Relaxed surfaces of Bi12Sc15NbS20Ca16 (R3m)

Miller indices refer to the conventional cell with roughly a = 8.0 Å, c = 80.2 Å. A slab's termination, or an adsorbate's site, needn't be the most stable one. Unless it was free, the lattice is the bulk crystal's, which may come from another functional.

A (01-18) slab (24 Bi, 32 Ca, 2 Nb, 40 S and 30 Sc atoms, net moment 4.1 μB), relaxed in RPBE with the first 64 atoms held:
128
Lattice="8.1992 0 0 0 33.1965 0 0 0 24.2426" pbc="T T F"
Sc 2.054 27.429 10.42
Sc 6.145 27.429 10.42
Bi 0 29.61 10.517
Bi 4.1 29.616 10.5
Ca 2.051 19.422 10.624
Ca 6.148 19.422 10.624
S 0 21.476 10.612
S 4.1 21.477 10.612
Ca 2.049 23.497 10.574
Ca 6.15 23.497 10.574
S 0 25.57 10.572
S 4.1 25.572 10.576
Sc 2.043 31.796 10.569
Sc 6.156 31.796 10.569
Bi 0 0.793 10.656
Bi 4.1 0.787 10.701
Sc 2.056 2.969 10.722
Sc 6.143 2.969 10.722
S 0 9.193 10.726
Ca 2.079 11.261 10.701
Ca 6.121 11.261 10.701
S 0 13.291 10.696
S 4.1 13.303 10.699
Ca 2.047 15.338 10.669
Ca 6.152 15.338 10.669
S 0 17.387 10.653
S 4.1 17.386 10.652
Bi 4.1 5.169 10.813
S 4.1 9.19 10.763
Bi 0 5.163 10.9
Sc 2.048 7.359 10.892
Sc 6.151 7.359 10.892
Sc 0 25.4 13.342
Sc 4.1 25.419 13.35
Bi 2.035 27.599 13.412
Bi 6.164 27.599 13.412
Ca 0 17.395 13.543
Ca 4.1 17.395 13.541
S 2.049 19.452 13.528
S 6.15 19.452 13.528
Ca 0 21.47 13.489
Ca 4.1 21.472 13.49
S 2.052 23.548 13.49
S 6.148 23.548 13.49
Sc 0 29.821 13.525
Sc 4.1 29.764 13.495
Sc 0 0.937 13.647
S 2.077 7.192 13.64
S 6.122 7.192 13.64
S 2.046 11.27 13.606
S 6.153 11.27 13.606
Ca 0 13.303 13.58
Ca 4.1 13.31 13.589
S 2.05 15.361 13.569
S 6.149 15.361 13.569
Bi 2.084 31.993 13.568
Bi 6.115 31.993 13.568
Sc 4.1 1.058 13.722
Bi 1.985 3.202 13.724
Bi 6.214 3.202 13.724
Ca 0 9.207 13.658
Ca 4.1 9.255 13.651
Sc 4.1 5.332 13.811
Nb 0 5.474 13.907
Bi 2.062 31.692 7.296
Bi 6.137 31.692 7.296
Bi 2.023 2.949 7.488
Bi 6.176 2.949 7.488
Bi 2.099 7.325 7.594
Bi 6.1 7.325 7.594
Sc 0 0.695 7.747
S 2.05 19.383 7.72
S 6.149 19.383 7.72
S 2.05 23.476 7.671
S 6.149 23.476 7.671
S 2.049 27.581 7.682
S 6.151 27.581 7.682
Sc 4.1 29.45 7.694
Sc 0 29.471 7.704
Sc 4.1 0.747 7.778
S 2.051 15.281 7.765
S 6.148 15.281 7.765
Ca 0 17.331 7.842
Ca 4.1 17.325 7.842
Ca 0 21.418 7.804
Ca 4.1 21.418 7.803
Ca 0 25.48 7.78
Ca 4.1 25.478 7.782
Sc 4.1 5.084 7.908
S 2.037 11.154 7.877
S 6.162 11.154 7.877
Ca 4.1 13.206 7.91
Ca 0 13.26 7.916
Sc 0 5.168 8.005
Sc 0 9.344 8.174
Nb 4.1 9.417 8.308
Sc 2.049 23.441 16.04
Sc 6.15 23.441 16.04
Ca 2.05 19.469 16.309
Ca 6.149 19.469 16.309
S 0 21.592 16.323
S 4.1 21.593 16.324
Sc 2.05 27.695 16.31
Sc 6.149 27.695 16.31
Ca 2.021 7.278 16.418
Ca 6.178 7.278 16.418
Ca 2.053 11.323 16.41
Ca 6.146 11.323 16.41
Ca 2.048 15.393 16.372
Ca 6.151 15.393 16.372
Sc 2.017 3.362 16.526
Sc 6.182 3.362 16.526
S 4.1 5.194 16.513
S 0 13.37 16.5
S 4.1 13.37 16.499
S 0 17.466 16.457
S 4.1 17.465 16.456
Sc 2.056 32.076 16.48
Sc 6.143 32.076 16.48
S 0 5.194 16.619
S 0 9.293 16.551
S 4.1 9.279 16.55
Bi 0 25.497 16.64
Bi 4.1 25.497 16.642
Bi 0 29.864 16.772
Bi 4.1 29.856 16.763
Bi 0 1.1 16.912
Bi 4.1 1.123 16.948

A (01-18) slab (24 Bi, 32 Ca, 2 Nb, 40 S and 30 Sc atoms, net moment 4 μB), relaxed in RPBE with the first 64 atoms held:
128
Lattice="8.1992 0 0 0 33.1965 0 0 0 24.2426" pbc="T T F"
Bi 2.062 31.692 6.046
Bi 6.137 31.692 6.046
Bi 2.023 2.949 6.238
Bi 6.176 2.949 6.238
Bi 2.099 7.325 6.344
Bi 6.1 7.325 6.344
S 2.05 23.476 6.421
S 6.149 23.476 6.421
S 2.049 27.581 6.432
S 6.151 27.581 6.432
Sc 4.1 29.45 6.444
Sc 0 0.695 6.497
Sc 4.1 0.747 6.528
S 2.051 15.281 6.515
S 6.148 15.281 6.515
S 2.05 19.383 6.47
S 6.149 19.383 6.47
Ca 0 25.48 6.53
Ca 4.1 25.478 6.532
Sc 0 29.471 6.454
S 2.037 11.154 6.627
S 6.162 11.154 6.627
Ca 0 17.331 6.592
Ca 4.1 17.325 6.592
Ca 0 21.418 6.554
Ca 4.1 21.418 6.553
Sc 4.1 5.084 6.658
Ca 4.1 13.206 6.66
Ca 0 13.26 6.666
Sc 0 5.168 6.755
Sc 0 9.344 6.924
Nb 4.1 9.417 7.058
Sc 2.054 27.429 9.17
Sc 6.145 27.429 9.17
Ca 2.049 23.497 9.324
Ca 6.15 23.497 9.324
S 0 25.57 9.322
S 4.1 25.572 9.326
Bi 0 29.61 9.267
Bi 4.1 29.616 9.25
Sc 2.043 31.796 9.319
Sc 6.156 31.796 9.319
Bi 0 0.793 9.406
S 0 13.291 9.446
S 4.1 13.303 9.449
Ca 2.047 15.338 9.419
Ca 6.152 15.338 9.419
S 0 17.387 9.403
S 4.1 17.386 9.402
Ca 2.051 19.422 9.374
Ca 6.148 19.422 9.374
S 0 21.476 9.362
S 4.1 21.477 9.362
Bi 4.1 0.787 9.451
Sc 2.056 2.969 9.472
Sc 6.143 2.969 9.472
S 0 9.193 9.476
S 4.1 9.19 9.513
Ca 2.079 11.261 9.451
Ca 6.121 11.261 9.451
Bi 4.1 5.169 9.563
Sc 2.048 7.359 9.642
Sc 6.151 7.359 9.642
Bi 0 5.163 9.65
S 2.05 19.462 12.238
S 6.149 19.462 12.238
Ca 0 21.487 12.205
Ca 4.1 21.488 12.204
S 2.051 23.583 12.19
S 6.148 23.583 12.19
Sc 0 25.435 12.2
Sc 4.1 25.447 12.203
Bi 2.04 27.611 12.155
Bi 6.159 27.611 12.155
S 2.057 7.199 12.339
S 6.142 7.199 12.339
S 2.046 11.284 12.345
S 6.154 11.284 12.345
S 2.05 15.375 12.305
S 6.149 15.375 12.305
Ca 0 17.406 12.304
Ca 4.1 17.406 12.303
Bi 2.076 31.965 12.316
Bi 6.123 31.965 12.316
Bi 1.991 3.172 12.366
Bi 6.208 3.172 12.366
Ca 0 9.22 12.419
Ca 4.1 9.258 12.396
Ca 0 13.313 12.351
Ca 4.1 13.32 12.358
Sc 0 29.794 12.435
Sc 4.1 29.755 12.418
Sc 0 0.903 12.533
Sc 4.1 5.343 12.544
Sc 4.1 0.999 12.582
Nb 0 5.445 12.651
Sc 2.05 23.444 14.753
Sc 6.149 23.444 14.753
Ca 2.05 19.485 15.029
Ca 6.149 19.485 15.029
S 0 21.592 15.038
S 4.1 21.593 15.038
Ca 2.018 7.263 15.129
Ca 6.181 7.263 15.129
Ca 2.048 15.402 15.116
Ca 6.151 15.402 15.116
Sc 2.049 27.67 15.068
Sc 6.151 27.67 15.068
Sc 2.006 3.356 15.18
Sc 6.193 3.356 15.18
S 4.1 5.19 15.215
Ca 2.054 11.321 15.154
Ca 6.145 11.321 15.154
S 0 17.476 15.199
S 4.1 17.475 15.198
Sc 2.059 32.057 15.24
Sc 6.141 32.057 15.24
S 0 5.18 15.336
S 0 9.29 15.293
S 4.1 9.273 15.281
S 0 13.375 15.252
S 4.1 13.374 15.252
Bi 0 25.477 15.428
Bi 4.1 25.479 15.429
Bi 0 29.844 15.605
Bi 4.1 29.835 15.597
Bi 0 1.096 15.694
Bi 4.1 1.125 15.724

A (01-18) slab with H added as an adsorbate (24 Bi, 32 Ca, 1 H, 2 Nb, 40 S and 30 Sc atoms, net moment 4.3 μB), relaxed in RPBE with the first 64 atoms held:
129
Lattice="8.1992 0 0 0 33.1965 0 0 0 24.2426" pbc="T T F"
Bi 4.1 1.123 6.045
Bi 0 1.1 6.08
Bi 0 29.864 6.221
Bi 4.1 29.856 6.23
S 0 5.194 6.374
S 0 9.293 6.442
S 4.1 9.279 6.442
Bi 0 25.497 6.353
Bi 4.1 25.497 6.351
Sc 2.017 3.362 6.467
Sc 6.182 3.362 6.467
S 4.1 5.194 6.48
S 0 13.37 6.493
S 4.1 13.37 6.493
S 0 17.466 6.536
S 4.1 17.465 6.536
Sc 2.056 32.076 6.512
Sc 6.143 32.076 6.512
Ca 2.021 7.278 6.575
Ca 6.178 7.278 6.575
Ca 2.053 11.323 6.582
Ca 6.146 11.323 6.582
Ca 2.048 15.393 6.62
Ca 6.151 15.393 6.62
Ca 2.05 19.469 6.683
Ca 6.149 19.469 6.683
S 0 21.592 6.669
S 4.1 21.593 6.668
Sc 2.05 27.695 6.683
Sc 6.149 27.695 6.683
Sc 2.049 23.441 6.953
Sc 6.15 23.441 6.953
Nb 0 5.474 9.086
Sc 4.1 5.332 9.182
Sc 0 0.937 9.345
Sc 4.1 1.058 9.271
Bi 1.985 3.202 9.268
Bi 6.214 3.202 9.268
Ca 0 9.207 9.335
Ca 4.1 9.255 9.342
S 2.077 7.192 9.353
S 6.122 7.192 9.353
S 2.046 11.27 9.386
S 6.153 11.27 9.386
Ca 0 13.303 9.412
Ca 4.1 13.31 9.403
S 2.05 15.361 9.424
S 6.149 15.361 9.424
Bi 2.084 31.993 9.425
Bi 6.115 31.993 9.425
Ca 0 17.395 9.45
Ca 4.1 17.395 9.452
S 2.049 19.452 9.465
S 6.15 19.452 9.465
Ca 0 21.47 9.504
Ca 4.1 21.472 9.502
S 2.052 23.548 9.503
S 6.148 23.548 9.503
Sc 0 29.821 9.468
Sc 4.1 29.764 9.498
Sc 4.1 25.419 9.643
Bi 2.035 27.599 9.58
Bi 6.164 27.599 9.58
Sc 0 25.4 9.65
Bi 0 5.307 12.079
Bi 4.1 5.202 12.177
S 4.1 9.219 12.183
Bi 0 0.863 12.332
Bi 4.1 0.894 12.293
S 0 9.189 12.293
Ca 2.075 11.27 12.263
Ca 6.124 11.27 12.263
S 0 13.311 12.254
S 4.1 13.306 12.278
Ca 2.051 15.332 12.343
Ca 6.149 15.332 12.343
S 0 17.39 12.332
S 4.1 17.389 12.33
Ca 2.05 19.421 12.395
Ca 6.149 19.421 12.395
S 0 21.479 12.372
S 4.1 21.479 12.371
Ca 2.051 23.509 12.431
Ca 6.149 23.509 12.431
S 0 25.572 12.376
S 4.1 25.574 12.373
Bi 0 29.686 12.377
Bi 4.1 29.678 12.396
Sc 2.017 3.077 12.454
Sc 6.182 3.077 12.454
Sc 2.156 7.444 12.541
Sc 6.043 7.444 12.541
Sc 2.049 27.446 12.549
Sc 6.15 27.446 12.549
Sc 2.059 31.886 12.547
Sc 6.141 31.886 12.547
Nb 4.1 9.282 14.853
Sc 0 9.443 14.855
Sc 0 5.221 15.002
Sc 4.1 5.231 15.107
S 2.008 11.191 15.057
S 6.191 11.191 15.057
Ca 4.1 13.185 15.1
Ca 0 13.272 15.054
Ca 4.1 17.327 15.15
Sc 4.1 0.799 15.222
S 2.055 15.293 15.227
S 6.144 15.293 15.227
Ca 0 17.335 15.151
Ca 0 21.435 15.186
Ca 4.1 21.435 15.187
Ca 0 25.513 15.179
Ca 4.1 25.513 15.177
Sc 0 29.5 15.197
Sc 4.1 29.498 15.211
Sc 0 0.794 15.253
S 2.05 19.4 15.279
S 6.149 19.4 15.279
S 2.05 23.505 15.312
S 6.149 23.505 15.312
S 2.048 27.619 15.258
S 6.151 27.619 15.258
Bi 2.045 3.019 15.597
Bi 6.154 3.019 15.597
Bi 2.043 7.371 15.667
Bi 6.157 7.371 15.667
Bi 2.052 31.736 15.718
Bi 6.147 31.736 15.718
H 4.1 9.571 16.624

A (01-18) slab with H added as an adsorbate (24 Bi, 32 Ca, 1 H, 2 Nb, 40 S and 30 Sc atoms, net moment 3.4 μB), relaxed in RPBE with the first 64 atoms held:
129
Lattice="8.1992 0 0 0 33.1965 0 0 0 24.2426" pbc="T T F"
Bi 4.1 1.123 6.045
Bi 0 1.1 6.08
Bi 0 29.864 6.221
Bi 4.1 29.856 6.23
S 0 5.194 6.374
S 0 9.293 6.442
S 4.1 9.279 6.442
Bi 0 25.497 6.353
Bi 4.1 25.497 6.351
Sc 2.017 3.362 6.467
Sc 6.182 3.362 6.467
S 4.1 5.194 6.48
S 0 13.37 6.493
S 4.1 13.37 6.493
S 0 17.466 6.536
S 4.1 17.465 6.536
Sc 2.056 32.076 6.512
Sc 6.143 32.076 6.512
Ca 2.021 7.278 6.575
Ca 6.178 7.278 6.575
Ca 2.053 11.323 6.582
Ca 6.146 11.323 6.582
Ca 2.048 15.393 6.62
Ca 6.151 15.393 6.62
Ca 2.05 19.469 6.683
Ca 6.149 19.469 6.683
S 0 21.592 6.669
S 4.1 21.593 6.668
Sc 2.05 27.695 6.683
Sc 6.149 27.695 6.683
Sc 2.049 23.441 6.953
Sc 6.15 23.441 6.953
Nb 0 5.474 9.086
Sc 4.1 5.332 9.182
Sc 0 0.937 9.345
Sc 4.1 1.058 9.271
Bi 1.985 3.202 9.268
Bi 6.214 3.202 9.268
Ca 0 9.207 9.335
Ca 4.1 9.255 9.342
S 2.077 7.192 9.353
S 6.122 7.192 9.353
S 2.046 11.27 9.386
S 6.153 11.27 9.386
Ca 0 13.303 9.412
Ca 4.1 13.31 9.403
S 2.05 15.361 9.424
S 6.149 15.361 9.424
Bi 2.084 31.993 9.425
Bi 6.115 31.993 9.425
Ca 0 17.395 9.45
Ca 4.1 17.395 9.452
S 2.049 19.452 9.465
S 6.15 19.452 9.465
Ca 0 21.47 9.504
Ca 4.1 21.472 9.502
S 2.052 23.548 9.503
S 6.148 23.548 9.503
Sc 0 29.821 9.468
Sc 4.1 29.764 9.498
Sc 4.1 25.419 9.643
Bi 2.035 27.599 9.58
Bi 6.164 27.599 9.58
Sc 0 25.4 9.65
Bi 0.007 5.32 12.083
Bi 4.16 5.198 12.165
S 4.092 9.24 12.195
Bi 0.037 0.858 12.336
Bi 4.122 0.898 12.299
S 0.031 9.187 12.295
Ca 2.019 11.291 12.297
Ca 6.113 11.25 12.267
S 4.068 13.305 12.286
S 8.154 13.326 12.257
Ca 2.02 15.348 12.34
Ca 6.114 15.342 12.344
S 4.078 17.4 12.33
S 8.176 17.4 12.333
S 0.002 25.556 12.334
Bi 0.014 29.702 12.344
Sc 2.053 3.089 12.449
Ca 2.033 19.437 12.401
Ca 6.137 19.436 12.4
S 4.092 21.488 12.376
S 8.191 21.496 12.378
S 4.103 25.598 12.406
Sc 6.223 3.065 12.458
Sc 2.206 7.423 12.54
Ca 2.066 23.523 12.458
Ca 6.128 23.523 12.458
Sc 2.079 27.46 12.523
Sc 6.143 27.458 12.523
Bi 4.117 29.675 12.504
Sc 2.091 31.88 12.546
Sc 6.153 31.888 12.542
Sc 6.046 7.52 12.716
Nb 4.529 9.071 14.675
Sc 8.096 9.463 14.854
Sc 0.17 5.176 14.985
Sc 4.157 5.275 15.096
S 6.066 11.153 15.096
S 1.853 11.276 15.094
Ca 3.977 13.222 15.092
Ca 8.129 13.309 15.063
S 1.879 27.598 15.101
S 6.346 27.602 15.102
Sc 4.168 0.786 15.233
S 2.001 15.329 15.226
S 6.081 15.303 15.233
Ca 4.065 17.359 15.151
Ca 8.161 17.364 15.152
Ca 4.088 21.473 15.204
Ca 8.188 21.462 15.202
Ca 0.004 25.471 15.157
Sc 0.02 29.506 15.151
Sc 0.048 0.746 15.267
S 2.027 19.42 15.282
S 6.129 19.418 15.282
S 2.064 23.525 15.332
S 6.129 23.526 15.332
Ca 4.105 25.698 15.407
Sc 4.113 29.196 15.461
Bi 2.13 2.99 15.609
Bi 6.224 3.015 15.579
Bi 2.169 7.49 15.596
Bi 2.126 31.695 15.718
Bi 6.147 31.694 15.719
Bi 6.354 7.234 15.876
H 4.111 27.719 16.731

A (01-18) slab with H added as an adsorbate (24 Bi, 32 Ca, 1 H, 2 Nb, 40 S and 30 Sc atoms, net moment 3.3 μB), relaxed in RPBE with the first 64 atoms held:
129
Lattice="8.1992 0 0 0 33.1965 0 0 0 24.2426" pbc="T T F"
Bi 2.062 31.692 6.046
Bi 6.137 31.692 6.046
Bi 2.023 2.949 6.238
Bi 6.176 2.949 6.238
Bi 2.099 7.325 6.344
Bi 6.1 7.325 6.344
S 2.05 23.476 6.421
S 6.149 23.476 6.421
S 2.049 27.581 6.432
S 6.151 27.581 6.432
Sc 4.1 29.45 6.444
Sc 0 0.695 6.497
Sc 4.1 0.747 6.528
S 2.051 15.281 6.515
S 6.148 15.281 6.515
S 2.05 19.383 6.47
S 6.149 19.383 6.47
Ca 0 25.48 6.53
Ca 4.1 25.478 6.532
Sc 0 29.471 6.454
S 2.037 11.154 6.627
S 6.162 11.154 6.627
Ca 0 17.331 6.592
Ca 4.1 17.325 6.592
Ca 0 21.418 6.554
Ca 4.1 21.418 6.553
Sc 4.1 5.084 6.658
Ca 4.1 13.206 6.66
Ca 0 13.26 6.666
Sc 0 5.168 6.755
Sc 0 9.344 6.924
Nb 4.1 9.417 7.058
Sc 2.054 27.429 9.17
Sc 6.145 27.429 9.17
Ca 2.049 23.497 9.324
Ca 6.15 23.497 9.324
S 0 25.57 9.322
S 4.1 25.572 9.326
Bi 0 29.61 9.267
Bi 4.1 29.616 9.25
Sc 2.043 31.796 9.319
Sc 6.156 31.796 9.319
Bi 0 0.793 9.406
S 0 13.291 9.446
S 4.1 13.303 9.449
Ca 2.047 15.338 9.419
Ca 6.152 15.338 9.419
S 0 17.387 9.403
S 4.1 17.386 9.402
Ca 2.051 19.422 9.374
Ca 6.148 19.422 9.374
S 0 21.476 9.362
S 4.1 21.477 9.362
Bi 4.1 0.787 9.451
Sc 2.056 2.969 9.472
Sc 6.143 2.969 9.472
S 0 9.193 9.476
S 4.1 9.19 9.513
Ca 2.079 11.261 9.451
Ca 6.121 11.261 9.451
Bi 4.1 5.169 9.563
Sc 2.048 7.359 9.642
Sc 6.151 7.359 9.642
Bi 0 5.163 9.65
S 2.05 19.46 12.237
S 6.149 19.46 12.237
Ca 0 21.482 12.204
Ca 4.1 21.483 12.204
S 2.051 23.582 12.189
S 6.148 23.582 12.189
Sc 0 25.434 12.202
Sc 4.1 25.45 12.206
Bi 2.037 27.612 12.152
Bi 6.163 27.612 12.152
S 2.161 7.187 12.266
S 6.038 7.187 12.266
S 2.051 15.372 12.304
S 6.148 15.372 12.304
Ca 0 17.401 12.304
Ca 4.1 17.401 12.304
Bi 2.088 31.971 12.314
Bi 6.111 31.971 12.314
Bi 1.941 3.21 12.375
Bi 6.258 3.21 12.375
Ca 4.1 9.279 12.404
S 2.034 11.274 12.351
S 6.165 11.274 12.351
Ca 0 13.305 12.359
Ca 4.1 13.312 12.364
Sc 0 29.804 12.435
Sc 4.1 29.752 12.42
Sc 0 0.89 12.529
Ca 0 9.163 12.473
Sc 4.1 1.032 12.579
Sc 4.1 5.316 12.557
Nb 0 5.608 12.74
H 0 7.093 13.774
Sc 2.05 23.437 14.753
Sc 6.149 23.437 14.753
Ca 2.05 19.481 15.029
Ca 6.149 19.481 15.029
S 0 21.59 15.034
S 4.1 21.591 15.035
Ca 1.965 7.241 15.089
Ca 6.234 7.241 15.089
Ca 2.046 15.4 15.117
Ca 6.153 15.4 15.117
Sc 2.049 27.658 15.062
Sc 6.15 27.658 15.062
Sc 2.019 3.316 15.2
Sc 6.18 3.316 15.2
S 4.1 5.161 15.206
Ca 2.057 11.317 15.173
Ca 6.142 11.317 15.173
S 0 17.48 15.197
S 4.1 17.476 15.198
Sc 2.057 32.027 15.235
Sc 6.143 32.027 15.235
S 4.1 9.249 15.264
S 0 13.388 15.252
S 4.1 13.376 15.256
S 0 5.028 15.44
S 0 9.349 15.379
Bi 0 25.468 15.431
Bi 4.1 25.47 15.432
Bi 0 29.824 15.606
Bi 4.1 29.816 15.601
Bi 0 1.052 15.683
Bi 4.1 1.09 15.727

A (01-18) slab (24 Bi, 32 Ca, 2 Nb, 40 S and 30 Sc atoms, net moment 3.5 μB), relaxed in RPBE with the first 64 atoms held:
128
Lattice="8.1992 0 0 0 33.1965 0 0 0 24.2426" pbc="T T F"
Bi 4.1 1.123 6.045
Bi 0 1.1 6.08
Bi 0 29.864 6.221
Bi 4.1 29.856 6.23
S 0 5.194 6.374
S 0 9.293 6.442
S 4.1 9.279 6.442
Bi 0 25.497 6.353
Bi 4.1 25.497 6.351
Sc 2.017 3.362 6.467
Sc 6.182 3.362 6.467
S 4.1 5.194 6.48
S 0 13.37 6.493
S 4.1 13.37 6.493
S 0 17.466 6.536
S 4.1 17.465 6.536
Sc 2.056 32.076 6.512
Sc 6.143 32.076 6.512
Ca 2.021 7.278 6.575
Ca 6.178 7.278 6.575
Ca 2.053 11.323 6.582
Ca 6.146 11.323 6.582
Ca 2.048 15.393 6.62
Ca 6.151 15.393 6.62
Ca 2.05 19.469 6.683
Ca 6.149 19.469 6.683
S 0 21.592 6.669
S 4.1 21.593 6.668
Sc 2.05 27.695 6.683
Sc 6.149 27.695 6.683
Sc 2.049 23.441 6.953
Sc 6.15 23.441 6.953
Nb 0 5.474 9.086
Sc 4.1 5.332 9.182
Sc 0 0.937 9.345
Sc 4.1 1.058 9.271
Bi 1.985 3.202 9.268
Bi 6.214 3.202 9.268
Ca 0 9.207 9.335
Ca 4.1 9.255 9.342
S 2.077 7.192 9.353
S 6.122 7.192 9.353
S 2.046 11.27 9.386
S 6.153 11.27 9.386
Ca 0 13.303 9.412
Ca 4.1 13.31 9.403
S 2.05 15.361 9.424
S 6.149 15.361 9.424
Bi 2.084 31.993 9.425
Bi 6.115 31.993 9.425
Ca 0 17.395 9.45
Ca 4.1 17.395 9.452
S 2.049 19.452 9.465
S 6.15 19.452 9.465
Ca 0 21.47 9.504
Ca 4.1 21.472 9.502
S 2.052 23.548 9.503
S 6.148 23.548 9.503
Sc 0 29.821 9.468
Sc 4.1 29.764 9.498
Sc 4.1 25.419 9.643
Bi 2.035 27.599 9.58
Bi 6.164 27.599 9.58
Sc 0 25.4 9.65
Bi 0 5.35 12.086
Bi 4.1 5.208 12.165
S 4.1 9.24 12.163
Bi 0 0.874 12.333
Bi 4.1 0.915 12.296
S 0 9.194 12.302
Ca 2.07 11.26 12.271
Ca 6.129 11.26 12.271
S 0 13.309 12.264
S 4.1 13.308 12.273
Ca 2.05 15.332 12.339
Ca 6.15 15.332 12.339
S 0 17.39 12.332
S 4.1 17.39 12.332
Ca 2.05 19.423 12.394
Ca 6.149 19.423 12.394
S 0 21.48 12.373
S 4.1 21.48 12.372
Ca 2.051 23.514 12.431
Ca 6.148 23.514 12.431
S 0 25.575 12.376
S 4.1 25.578 12.373
Bi 0 29.695 12.379
Bi 4.1 29.684 12.396
Sc 2.005 3.104 12.454
Sc 6.194 3.104 12.454
Sc 2.048 27.452 12.548
Sc 6.151 27.452 12.548
Sc 2.062 31.897 12.546
Sc 6.137 31.897 12.546
Sc 2.205 7.491 12.647
Sc 5.994 7.491 12.647
Nb 4.1 9.192 14.677
Sc 0 9.432 14.851
Sc 0 5.241 14.996
Sc 4.1 5.298 15.096
S 2.056 11.158 15.086
S 6.143 11.158 15.086
Ca 4.1 13.197 15.073
Ca 0 13.261 15.054
Ca 0 17.336 15.149
Ca 4.1 17.33 15.149
Sc 4.1 0.814 15.224
S 2.051 15.288 15.228
S 6.148 15.288 15.228
Ca 0 21.44 15.186
Ca 4.1 21.439 15.186
Ca 0 25.52 15.177
Ca 4.1 25.521 15.175
Sc 0 29.508 15.197
Sc 4.1 29.509 15.212
Sc 0 0.82 15.256
S 2.05 19.4 15.28
S 6.149 19.4 15.28
S 2.05 23.508 15.313
S 6.149 23.508 15.313
S 2.048 27.627 15.257
S 6.151 27.627 15.257
Bi 2.053 3.048 15.592
Bi 6.146 3.048 15.592
Bi 2.05 31.752 15.716
Bi 6.149 31.752 15.716
Bi 2.043 7.402 15.753
Bi 6.156 7.402 15.753
